Relaxed structures from a DFT study of a Si vacancy near the interface of SiO2 on Si(001) (model 3)

They can include metastable forms and reference structures, such as a clean host or a free molecule. Learned potentials proposed many of the starting structures, and made any amorphous part.

A periodic cell (H6O69Si132, charge +1, net moment 1 μB), relaxed in r2SCAN:
207
Lattice="10.8886 0 0 0 10.8886 0 0.5359 0.1607 30.0152" pbc="T T T"
O 2.809 8.114 0.178
O 8.314 2.639 0.264
H 2.786 1.189 0.588
Si 1.632 7.04 0.625
Si 4.288 4.084 0.65
Si 7.473 7.343 0.701
Si 9.153 9.091 0.7
Si 7.212 1.507 0.754
Si 9.499 3.672 0.757
Si 3.845 9.207 0.821
Si 1.446 0.815 1.076
Si 2.819 5.415 1.917
Si 8.349 5.445 1.911
Si 0.058 8.197 1.942
Si 5.539 2.624 2.014
Si 5.646 8.155 1.993
Si 0.182 2.546 2.107
Si 8.312 10.819 2.084
Si 2.358 10.25 2.835
Si 1.521 4.049 3.344
Si 6.944 4.069 3.289
Si 4.266 6.748 3.268
Si 9.714 6.761 3.338
Si 4.099 1.201 3.383
Si 9.713 1.239 3.441
Si 6.887 9.55 3.433
Si 2.959 8.303 4.517
Si 0.353 10.836 4.642
Si 2.909 2.728 4.721
Si 8.344 2.732 4.696
Si 0.193 5.444 4.704
Si 5.632 5.437 4.704
Si 8.341 8.154 4.684
Si 5.588 0.043 4.786
Si 1.57 6.908 5.941
Si 9.787 9.506 5.99
Si 1.552 1.366 6.076
Si 6.993 1.404 6.08
Si 4.274 4.1 6.064
Si 9.714 4.08 6.056
Si 6.987 6.809 6.063
Si 4.247 9.532 6.077
Si 0.163 2.719 7.436
Si 5.63 2.75 7.442
Si 8.348 5.434 7.419
Si 2.915 5.519 7.368
Si 0.198 8.158 7.398
Si 5.617 8.162 7.429
Si 2.893 10.891 7.443
Si 8.398 10.906 7.375
Si 1.556 4.115 8.735
Si 6.996 9.557 8.746
Si 4.26 1.384 8.769
Si 9.7 1.364 8.811
Si 6.994 4.097 8.805
Si 4.261 6.823 8.809
Si 9.726 6.794 8.756
Si 1.524 9.527 8.788
Si 2.918 2.757 10.128
Si 0.188 5.432 10.126
Si 8.343 8.158 10.089
Si 5.617 10.931 10.12
Si 8.333 2.73 10.186
Si 5.636 5.457 10.164
Si 2.886 8.189 10.168
Si 11.065 10.882 10.163
Si 1.563 1.377 11.486
Si 6.917 1.399 11.538
Si 4.282 4.095 11.525
Si 9.726 4.097 11.524
Si 1.542 6.774 11.507
Si 7.007 6.827 11.508
Si 9.665 9.502 11.475
Si 4.249 9.594 11.498
Si 11.104 2.717 12.847
Si 10.996 8.094 12.819
Si 5.623 8.227 12.805
Si 8.254 10.842 12.8
Si 2.947 5.454 12.888
Si 8.363 5.463 12.9
Si 2.9 10.942 12.92
Si 5.594 2.777 12.978
Si 9.637 1.322 14.05
Si 1.472 9.451 14.106
Si 1.601 4.059 14.228
Si 4.319 6.899 14.199
Si 7.003 4.171 14.327
Si 9.694 6.803 14.323
Si 6.924 9.53 14.252
Si 4.231 1.419 14.382
Si 10.914 10.756 15.374
Si 8.412 2.684 15.512
Si 2.847 8.187 15.509
Si 11.134 5.398 15.58
Si 8.284 8.193 15.647
Si 5.795 5.762 15.652
Si 5.614 10.909 15.671
Si 3.063 2.97 15.781
O 1.078 0.892 16.104
Si 10.131 3.662 16.773
Si 7.298 1.166 16.918
Si 4.246 4.632 16.874
Si 1.817 6.574 16.886
Si 4.028 9.643 16.884
Si 9.431 9.763 16.899
Si 0.82 2.008 17.254
O 2.34 2.605 17.266
Si 6.93 7.141 17.271
O 3.045 5.625 17.417
O 8.378 10.919 17.423
H 3.111 10.586 17.584
H 9.708 4.055 18.129
O 6.791 2.021 18.211
O 5.047 4.027 18.154
O 1.093 7.214 18.194
O 10.021 9.006 18.228
Si 5.389 8.553 18.398
O 11.14 1.209 18.546
Si 6.345 3.42 18.894
O 7.584 4.475 18.93
O 9.576 6.455 18.966
Si 10.641 7.688 18.955
Si 8.002 6.042 19.161
O 5.995 9.839 19.247
O 4.775 7.532 19.539
Si 10.905 1.248 20.148
O 5.882 3.12 20.396
O 11.071 8.134 20.448
O 9.334 1.215 20.596
O 0.692 2.624 20.621
Si 5.651 10.42 20.731
O 0.694 10.785 20.75
O 4.662 0.807 20.762
O 7.731 6.344 20.75
O 3.28 3.002 20.978
Si 4.561 7.683 21.148
Si 4.728 2.359 21.226
O 1.589 4.981 21.379
Si 10.93 9.443 21.389
O 7.032 10.915 21.385
Si 1.797 3.362 21.527
O 3.033 7.286 21.496
O 4.921 9.217 21.546
O 9.342 9.698 21.616
Si 8.589 0.24 21.674
O 5.517 6.697 21.993
Si 7.015 6.137 22.2
Si 2.309 6.09 22.31
O 6.994 4.577 22.666
O 5.201 2.547 22.768
O 0.753 9.178 22.806
O 1.531 2.808 23.018
O 3.453 5.264 23.109
O 8.712 0.846 23.164
O 1.292 6.694 23.408
O 7.704 6.998 23.395
Si 6.201 3.511 23.607
H 2 3.186 23.769
Si 0.642 8.064 23.966
O 10.002 7.778 24.342
O 7.191 2.555 24.455
Si 8.018 1.169 24.579
Si 3.885 5.084 24.641
O 5.33 4.375 24.673
Si 8.55 7.257 24.753
O 7.059 10.82 25.057
O 2.736 4.108 25.254
O 1.391 8.598 25.279
O 3.926 6.504 25.394
O 8.677 5.845 25.563
O 9.214 1.379 25.652
O 7.906 8.396 25.735
O 5.375 8.716 25.691
H 2.887 10.57 25.828
Si 6.759 9.522 25.988
O 0.656 2.706 26.068
Si 2.164 9.438 26.415
Si 1.938 3.561 26.54
Si 4.471 7.595 26.451
Si 10.106 2.241 26.672
O 9.314 3.619 27.017
Si 8.899 5.19 27.023
O 3.222 8.396 27.109
O 2.939 2.592 27.358
O 1.538 4.844 27.439
O 5.18 4.08 27.465
O 1.109 10.008 27.506
O 6.618 10.078 27.528
O 5.314 6.771 27.579
O 7.513 5.306 27.837
O 10.081 6.04 27.783
O 10.425 1.267 27.945
O 5.165 1.424 27.945
Si 4.358 2.816 28.082
Si 5.935 5.373 28.12
Si 0.536 5.499 28.517
Si 5.983 0.2 28.621
Si 11.113 10.823 28.574
O 9.991 9.818 29.192
O 1.356 6.647 29.321
H 7.65 7.296 29.296
O 7.196 0.858 29.464
O 10.94 4.325 29.517
O 4.047 3.245 29.619
O 4.955 10.299 29.626
O 5.728 5.269 29.738
O 1.162 0.353 29.834

A periodic cell (H6O69Si132, charge +1, net moment 1 μB), relaxed in r2SCAN:
207
Lattice="10.8886 0 0 0 10.8886 0 0.5359 0.1607 30.0152" pbc="T T T"
O 2.838 8.095 0.18
O 8.352 2.61 0.257
H 2.558 1.636 0.357
Si 4.404 4.077 0.61
Si 1.672 7.027 0.638
Si 7.57 7.315 0.727
Si 3.938 9.204 0.72
Si 7.27 1.475 0.763
Si 9.507 3.653 0.802
Si 9.234 9.076 0.793
Si 1.435 0.952 0.998
Si 2.839 5.351 1.898
Si 8.346 5.408 1.919
Si 5.68 8.139 1.924
Si 5.626 2.645 2.016
Si 0.137 8.101 2.077
Si 8.325 10.792 2.131
Si 0.138 2.519 2.165
Si 2.8 10.487 2.364
Si 4.461 6.528 3.1
Si 6.955 4.079 3.323
Si 4.199 1.27 3.365
Si 1.506 4.029 3.356
Si 9.669 6.685 3.37
Si 6.866 9.515 3.443
Si 9.688 1.207 3.517
Si 1.481 9.079 3.803
Si 2.869 2.683 4.714
Si 0.188 5.439 4.73
Si 8.302 8.126 4.705
Si 8.328 2.714 4.758
Si 5.602 5.421 4.778
Si 5.567 10.904 4.797
Si 0.162 10.754 4.882
Si 1.522 7.075 5.795
Si 1.503 1.344 6.114
Si 6.93 1.409 6.118
Si 4.189 4.087 6.08
Si 9.703 4.082 6.095
Si 6.958 6.812 6.109
Si 9.579 9.5 6.163
Si 4.234 9.568 6.151
Si 2.855 5.625 7.292
Si 8.325 5.436 7.444
Si 0.147 8.17 7.412
Si 8.27 0.041 7.488
Si 0.15 2.723 7.464
Si 5.563 2.764 7.465
Si 5.58 8.18 7.46
Si 2.85 10.896 7.483
Si 1.519 4.178 8.714
Si 4.21 1.401 8.806
Si 9.664 1.38 8.844
Si 6.952 4.102 8.819
Si 4.211 6.836 8.81
Si 9.697 6.795 8.785
Si 1.474 9.53 8.811
Si 6.914 9.57 8.833
Si 2.873 2.806 10.128
Si 11.044 5.442 10.148
Si 8.313 8.172 10.115
Si 5.542 0.058 10.176
Si 8.294 2.744 10.206
Si 5.592 5.469 10.166
Si 2.844 8.197 10.183
Si 11.025 10.895 10.187
Si 1.525 1.405 11.491
Si 4.249 4.113 11.54
Si 9.687 4.108 11.543
Si 1.508 6.785 11.524
Si 6.968 6.835 11.518
Si 9.633 9.514 11.502
Si 4.187 9.603 11.535
Si 6.881 1.411 11.559
Si 10.966 8.103 12.836
Si 5.589 8.239 12.816
Si 8.218 10.855 12.819
Si 2.851 0.077 12.939
Si 11.064 2.729 12.864
Si 2.914 5.469 12.903
Si 8.326 5.475 12.913
Si 5.562 2.791 12.992
Si 9.603 1.33 14.07
Si 1.435 9.465 14.122
Si 1.569 4.07 14.237
Si 4.291 6.909 14.211
Si 6.974 4.18 14.342
Si 9.664 6.811 14.335
Si 6.89 9.538 14.265
Si 4.202 1.43 14.392
Si 10.886 10.768 15.392
Si 8.382 2.695 15.532
Si 2.822 8.203 15.516
Si 11.103 5.407 15.592
Si 5.771 5.774 15.659
Si 8.265 8.209 15.654
Si 5.581 10.917 15.683
Si 3.043 2.987 15.781
O 1.067 0.908 16.092
Si 10.11 3.666 16.789
Si 7.266 1.171 16.929
Si 4.22 4.648 16.879
Si 1.791 6.587 16.887
Si 4.005 9.646 16.904
Si 9.406 9.777 16.918
Si 0.812 2.017 17.25
O 2.328 2.619 17.268
Si 6.918 7.143 17.268
O 3.018 5.639 17.421
O 8.347 10.928 17.437
H 3.091 10.582 17.616
O 6.747 2.019 18.222
O 5.015 4.036 18.159
H 9.702 4.049 18.151
O 1.071 7.236 18.192
O 9.988 9.015 18.248
Si 5.383 8.547 18.398
O 11.154 1.202 18.539
Si 6.311 3.424 18.897
O 7.559 4.47 18.915
O 9.562 6.452 18.956
Si 10.619 7.692 18.96
Si 7.989 6.034 19.149
O 5.999 9.828 19.246
O 4.787 7.518 19.54
Si 10.906 1.235 20.137
O 5.851 3.133 20.4
O 9.327 1.187 20.546
O 11.055 8.125 20.454
O 0.676 2.61 20.634
O 7.725 6.324 20.74
Si 5.657 10.407 20.73
O 0.697 10.776 20.745
O 4.67 0.794 20.752
O 3.261 2.963 21.014
Si 4.572 7.67 21.148
Si 4.721 2.34 21.235
O 1.593 4.969 21.373
Si 10.938 9.437 21.396
O 7.038 10.895 21.388
Si 1.779 3.349 21.543
O 3.043 7.269 21.485
O 4.926 9.205 21.546
O 9.355 9.699 21.643
Si 8.596 0.24 21.655
O 5.526 6.687 22
Si 7.019 6.107 22.192
Si 2.324 6.073 22.301
O 6.991 4.546 22.652
O 5.216 2.505 22.772
O 0.788 9.17 22.799
O 1.492 2.827 23.042
O 8.741 0.907 23.114
O 3.467 5.242 23.097
O 1.324 6.683 23.41
O 7.731 6.949 23.385
Si 6.207 3.483 23.605
H 1.958 3.218 23.788
Si 0.672 8.054 23.957
O 10.029 7.761 24.302
Si 8.065 1.175 24.547
O 7.204 2.544 24.467
Si 3.902 5.086 24.631
O 5.329 4.345 24.663
Si 8.592 7.213 24.728
O 7.141 10.788 24.989
O 2.731 4.151 25.268
O 1.404 8.584 25.281
O 3.991 6.519 25.357
O 8.753 5.806 25.542
O 9.275 1.386 25.603
O 7.943 8.345 25.706
O 5.417 8.753 25.687
H 2.877 10.569 25.85
Si 6.836 9.509 25.944
O 0.729 2.66 26.14
Si 4.522 7.609 26.425
Si 2.177 9.417 26.425
Si 2.013 3.533 26.571
Si 10.146 2.205 26.676
O 9.359 3.587 27.023
Si 8.976 5.167 27.01
O 3.259 8.379 27.089
O 3.088 2.575 27.304
O 5.307 4.102 27.409
O 1.634 4.769 27.54
O 5.385 6.789 27.542
O 1.119 9.953 27.532
O 6.787 10.086 27.474
O 5.33 1.423 27.845
O 7.604 5.341 27.839
O 10.177 5.997 27.755
O 10.394 1.187 27.929
Si 4.519 2.808 28.002
Si 6.021 5.403 28.09
Si 6.092 0.177 28.554
Si 0.594 5.462 28.555
Si 11.115 10.775 28.591
O 1.383 6.636 29.346
H 7.754 7.32 29.312
O 10.037 9.749 29.26
O 7.245 0.824 29.485
O 5.031 10.232 29.465
O 4.256 3.217 29.55
O 10.967 4.325 29.582
O 5.789 5.312 29.711
O 1.136 0.353 29.839

A periodic cell (H6O69Si132, charge +3, net moment 1 μB), relaxed in r2SCAN:
207
Lattice="10.8886 0 0 0 10.8886 0 0.5359 0.1607 30.0152" pbc="T T T"
O 2.791 8.143 0.126
O 8.373 2.656 0.208
Si 4.183 8.883 0.354
Si 4.287 4.101 0.614
Si 1.585 7.046 0.587
Si 7.251 1.56 0.707
Si 9.572 3.651 0.741
Si 7.533 7.33 0.672
Si 9.162 9.127 0.689
H 2.87 0.906 0.957
Si 1.445 0.625 1.273
Si 2.773 5.414 1.868
Si 8.415 5.454 1.89
Si 0.058 8.216 1.948
Si 5.665 2.792 1.981
Si 5.672 8.099 1.979
Si 0.191 2.491 2.13
Si 8.301 10.86 2.06
Si 1.37 9.79 3.09
Si 4.16 6.788 3.246
Si 1.464 4.08 3.318
Si 6.97 4.21 3.31
Si 9.7 6.789 3.336
Si 4.33 1.516 3.411
Si 6.853 9.604 3.379
Si 9.601 1.325 3.486
Si 2.818 8.341 4.474
Si 2.841 2.768 4.7
Si 8.264 2.805 4.712
Si 0.152 5.463 4.712
Si 5.543 5.502 4.677
Si 8.27 8.17 4.658
Si 5.544 0.066 4.76
Si 0.107 10.875 4.761
Si 1.52 6.923 5.948
Si 6.909 6.848 6.048
Si 4.149 9.566 6.016
Si 1.474 1.389 6.056
Si 6.931 1.44 6.083
Si 4.214 4.136 6.053
Si 9.665 4.117 6.069
Si 9.619 9.519 6.067
Si 8.292 0.045 7.427
Si 5.557 2.779 7.438
Si 11.014 2.751 7.434
Si 2.848 5.547 7.379
Si 8.283 5.475 7.407
Si 5.534 8.222 7.395
Si 11.018 8.179 7.399
Si 2.824 10.921 7.418
Si 1.501 4.142 8.741
Si 4.186 1.409 8.756
Si 9.653 1.395 8.804
Si 6.94 4.126 8.79
Si 9.662 6.82 8.755
Si 4.212 6.86 8.788
Si 1.464 9.556 8.77
Si 6.896 9.587 8.761
Si 5.537 0.076 10.133
Si 2.86 2.784 10.134
Si 11.02 5.459 10.131
Si 8.278 8.191 10.086
Si 8.285 2.759 10.177
Si 5.584 5.49 10.151
Si 2.829 8.218 10.157
Si 11.013 10.91 10.162
Si 1.514 1.399 11.485
Si 6.867 1.431 11.521
Si 4.238 4.125 11.511
Si 9.672 4.12 11.521
Si 1.494 6.803 11.492
Si 6.958 6.849 11.5
Si 9.615 9.527 11.465
Si 4.185 9.617 11.498
Si 10.951 8.12 12.813
Si 5.578 8.251 12.801
Si 8.206 10.872 12.791
Si 2.846 0.077 12.927
Si 11.059 2.74 12.854
Si 2.903 5.486 12.877
Si 8.318 5.486 12.899
Si 5.558 2.809 12.969
Si 9.578 1.353 14.047
Si 1.434 9.464 14.103
Si 1.56 4.101 14.217
Si 4.273 6.926 14.195
Si 6.878 9.558 14.243
Si 6.97 4.189 14.328
Si 9.661 6.815 14.316
Si 4.21 1.441 14.363
Si 10.873 10.777 15.356
Si 8.383 2.713 15.533
Si 2.821 8.218 15.519
Si 11.095 5.417 15.594
Si 5.78 5.802 15.631
Si 8.235 8.197 15.619
Si 3.038 2.995 15.748
Si 5.573 10.928 15.674
O 1.039 0.914 16.073
Si 10.115 3.672 16.797
Si 7.255 1.189 16.923
Si 4.22 4.668 16.892
Si 1.784 6.606 16.887
Si 3.999 9.671 16.904
Si 9.382 9.774 16.918
O 2.339 2.619 17.23
Si 0.817 2.015 17.252
Si 6.909 7.159 17.286
O 3.011 5.646 17.406
O 8.339 10.938 17.409
H 3.078 10.613 17.598
O 5.025 4.048 18.145
O 6.744 2.033 18.212
H 9.704 4.059 18.156
O 1.074 7.256 18.188
O 9.986 9.019 18.224
Si 5.38 8.587 18.419
O 11.183 1.191 18.535
Si 6.319 3.436 18.902
O 7.563 4.486 18.888
O 9.565 6.467 18.926
Si 10.622 7.706 18.964
Si 8.002 6.039 19.156
O 6.006 9.864 19.248
O 4.788 7.544 19.537
Si 10.936 1.241 20.143
O 5.864 3.153 20.4
O 11.05 8.145 20.449
O 9.352 1.198 20.528
O 0.708 2.626 20.604
O 7.746 6.334 20.734
Si 5.679 10.433 20.75
O 4.689 0.816 20.768
O 0.719 10.782 20.758
O 3.285 2.988 21.012
Si 4.586 7.686 21.157
Si 4.739 2.363 21.254
O 1.609 4.983 21.383
Si 10.948 9.447 21.414
O 7.064 10.926 21.392
Si 1.798 3.362 21.539
O 3.061 7.279 21.49
O 4.954 9.219 21.548
Si 8.624 0.27 21.659
O 9.367 9.721 21.654
O 5.547 6.694 21.983
Si 7.038 6.12 22.192
Si 2.357 6.075 22.315
O 7.023 4.559 22.644
O 5.244 2.534 22.784
O 0.789 9.153 22.812
O 1.502 2.813 23.024
O 8.799 0.962 23.104
O 3.51 5.236 23.089
O 1.385 6.686 23.445
O 7.743 6.974 23.375
Si 6.246 3.506 23.613
H 1.991 3.167 23.773
Si 0.691 8.041 23.978
O 10.059 7.69 24.318
Si 8.097 1.192 24.532
O 7.246 2.569 24.472
Si 3.938 5.085 24.627
O 5.383 4.378 24.677
Si 8.598 7.208 24.728
O 7.151 10.793 24.886
O 2.791 4.118 25.257
O 3.999 6.527 25.346
O 1.389 8.606 25.308
O 8.676 5.804 25.559
O 9.26 1.349 25.656
O 7.977 8.377 25.684
O 5.448 8.763 25.662
H 2.889 10.596 25.792
Si 6.865 9.537 25.869
O 0.683 2.723 26.04
Si 4.535 7.63 26.391
Si 2.201 9.457 26.406
Si 1.96 3.576 26.522
Si 10.154 2.226 26.668
O 9.333 3.586 27.033
Si 8.896 5.149 27.018
O 3.295 8.425 27.067
O 2.931 2.603 27.38
O 1.549 4.869 27.405
O 6.836 10.193 27.377
O 5.136 4.118 27.454
O 5.369 6.82 27.546
O 1.202 10.01 27.559
O 5.207 1.444 27.831
O 7.507 5.261 27.839
O 10.059 6.011 27.795
O 10.523 1.278 27.955
Si 4.37 2.814 28.057
Si 5.929 5.395 28.084
Si 6.106 0.255 28.44
Si 0.544 5.503 28.484
Si 11.203 10.841 28.607
O 10.039 9.857 29.2
O 1.339 6.686 29.268
H 7.652 7.294 29.281
O 5.087 10.154 29.306
O 7.181 0.921 29.437
O 11.029 4.338 29.534
O 4.136 3.146 29.638
O 5.66 5.335 29.7
O 1.244 0.327 29.899

A periodic cell (H6O69Si132, charge +4), relaxed in r2SCAN:
207
Lattice="10.8886 0 0 0 10.8886 0 0.5359 0.1607 30.0152" pbc="T T T"
O 2.793 8.13 0.114
O 8.383 2.643 0.187
Si 4.195 8.854 0.312
Si 4.278 4.104 0.594
Si 1.59 7.034 0.573
Si 7.555 7.326 0.643
Si 7.28 1.534 0.687
Si 9.581 3.639 0.718
Si 9.195 9.124 0.682
H 2.913 0.957 1.148
Si 1.46 0.626 1.31
Si 5.698 2.809 1.937
Si 2.775 5.406 1.853
Si 8.427 5.444 1.858
Si 5.682 8.078 1.945
Si 0.068 8.192 1.943
Si 0.177 2.479 2.129
Si 8.319 10.848 2.052
Si 1.355 9.764 3.095
Si 4.167 6.78 3.228
Si 1.454 4.079 3.294
Si 6.994 4.219 3.319
Si 9.698 6.771 3.328
Si 6.86 9.586 3.346
Si 9.598 1.314 3.491
Si 4.495 1.674 3.551
Si 2.824 8.323 4.463
Si 8.269 8.152 4.645
Si 2.798 2.76 4.699
Si 8.271 2.797 4.711
Si 0.151 5.447 4.705
Si 5.547 5.497 4.663
Si 0.097 10.854 4.761
Si 5.559 10.905 4.764
Si 1.524 6.903 5.939
Si 4.238 4.12 6.047
Si 6.912 6.836 6.046
Si 4.138 9.543 6.023
Si 1.469 1.355 6.067
Si 6.941 1.441 6.09
Si 9.672 4.106 6.071
Si 9.615 9.493 6.065
Si 11.016 2.732 7.433
Si 5.563 2.756 7.446
Si 2.848 5.517 7.368
Si 8.287 5.46 7.404
Si 0.137 8.153 7.391
Si 5.54 8.204 7.392
Si 2.829 10.902 7.427
Si 8.294 10.903 7.423
Si 1.496 4.126 8.741
Si 4.181 1.398 8.767
Si 9.644 1.385 8.8
Si 6.939 4.12 8.792
Si 4.21 6.842 8.778
Si 9.658 6.809 8.755
Si 1.455 9.541 8.769
Si 6.887 9.576 8.766
Si 5.543 0.059 10.143
Si 2.862 2.771 10.137
Si 11.023 5.441 10.128
Si 2.83 8.197 10.147
Si 8.281 8.179 10.085
Si 8.287 2.745 10.181
Si 5.585 5.478 10.151
Si 11.009 10.895 10.158
Si 1.494 1.401 11.479
Si 6.853 1.439 11.528
Si 4.224 4.13 11.512
Si 9.658 4.123 11.524
Si 1.477 6.804 11.486
Si 6.948 6.849 11.498
Si 9.598 9.532 11.466
Si 4.167 9.611 11.496
Si 10.941 8.115 12.808
Si 5.573 8.245 12.803
Si 8.199 10.871 12.801
Si 2.837 0.07 12.919
Si 11.061 2.733 12.865
Si 2.89 5.49 12.873
Si 8.313 5.484 12.909
Si 5.545 2.813 12.974
Si 9.537 1.392 14.049
Si 1.395 9.488 14.093
Si 1.532 4.128 14.218
Si 4.24 6.943 14.192
Si 6.853 9.568 14.249
Si 6.94 4.21 14.332
Si 9.644 6.83 14.318
Si 4.175 1.456 14.359
Si 10.844 10.795 15.357
Si 8.358 2.735 15.547
Si 2.797 8.242 15.518
Si 11.071 5.429 15.604
Si 5.753 5.822 15.637
Si 8.218 8.209 15.623
Si 5.545 10.942 15.671
Si 3.017 3.009 15.75
O 1.014 0.932 16.061
Si 10.096 3.684 16.812
Si 7.22 1.206 16.926
Si 4.191 4.689 16.903
Si 1.757 6.629 16.888
Si 3.975 9.689 16.907
Si 9.352 9.795 16.934
O 2.32 2.629 17.227
Si 0.8 2.019 17.259
Si 6.89 7.175 17.287
O 2.983 5.67 17.405
O 8.3 10.951 17.409
H 3.051 10.629 17.6
O 6.708 2.054 18.208
O 4.997 4.071 18.153
H 9.689 4.068 18.173
O 1.052 7.292 18.18
O 9.964 9.048 18.236
Si 5.361 8.602 18.427
O 11.169 1.182 18.531
Si 6.293 3.457 18.908
O 7.538 4.507 18.875
O 9.549 6.487 18.909
Si 10.603 7.729 18.97
Si 7.991 6.053 19.161
O 5.991 9.878 19.247
O 4.774 7.552 19.535
Si 10.936 1.239 20.147
O 5.852 3.171 20.406
O 9.354 1.196 20.535
O 11.037 8.151 20.454
O 0.714 2.627 20.587
O 7.752 6.342 20.739
O 4.697 0.823 20.781
Si 5.681 10.437 20.761
O 0.723 10.782 20.76
O 3.284 2.985 21.031
Si 4.583 7.686 21.161
Si 4.74 2.368 21.27
O 1.608 4.982 21.384
Si 10.955 9.451 21.427
O 7.072 10.918 21.396
Si 1.792 3.361 21.541
O 3.06 7.277 21.492
O 4.957 9.218 21.551
Si 8.63 0.272 21.672
O 9.377 9.726 21.679
O 5.548 6.688 21.973
Si 7.04 6.12 22.197
Si 2.362 6.069 22.316
O 7.036 4.56 22.644
O 5.261 2.534 22.795
O 0.809 9.146 22.816
O 1.476 2.811 23.02
O 8.802 0.973 23.113
O 3.52 5.228 23.081
O 7.733 6.977 23.383
O 1.4 6.678 23.456
Si 6.264 3.509 23.621
H 1.971 3.152 23.771
Si 0.699 8.033 23.98
O 10.065 7.678 24.301
Si 8.108 1.197 24.545
O 7.262 2.576 24.489
Si 3.95 5.082 24.618
O 5.4 4.388 24.678
Si 8.606 7.205 24.725
O 7.161 10.797 24.894
O 2.81 4.107 25.251
O 4.003 6.522 25.343
O 1.38 8.595 25.321
O 8.683 5.801 25.56
O 5.467 8.752 25.643
O 9.268 1.34 25.677
O 7.998 8.377 25.687
H 2.91 10.582 25.743
Si 6.879 9.53 25.861
O 0.691 2.723 26.024
Si 4.549 7.628 26.376
Si 2.224 9.458 26.385
Si 1.968 3.574 26.509
Si 10.173 2.225 26.671
O 9.349 3.583 27.04
Si 8.9 5.143 27.014
O 3.317 8.433 27.057
O 2.928 2.602 27.384
O 1.552 4.87 27.388
O 6.836 10.174 27.379
O 5.133 4.117 27.451
O 5.379 6.822 27.541
O 1.252 10.036 27.553
O 5.214 1.44 27.814
O 7.51 5.248 27.84
O 10.055 6.006 27.806
O 10.573 1.3 27.971
Si 4.373 2.807 28.044
Si 5.932 5.393 28.071
Si 6.106 0.249 28.423
Si 0.549 5.497 28.47
Si 11.275 10.868 28.61
O 10.114 9.89 29.224
O 1.339 6.681 29.26
H 7.673 7.289 29.253
O 5.08 10.163 29.303
O 7.176 0.912 29.433
O 11.054 4.328 29.529
O 4.154 3.124 29.635
O 5.658 5.336 29.692
O 1.36 0.346 29.886
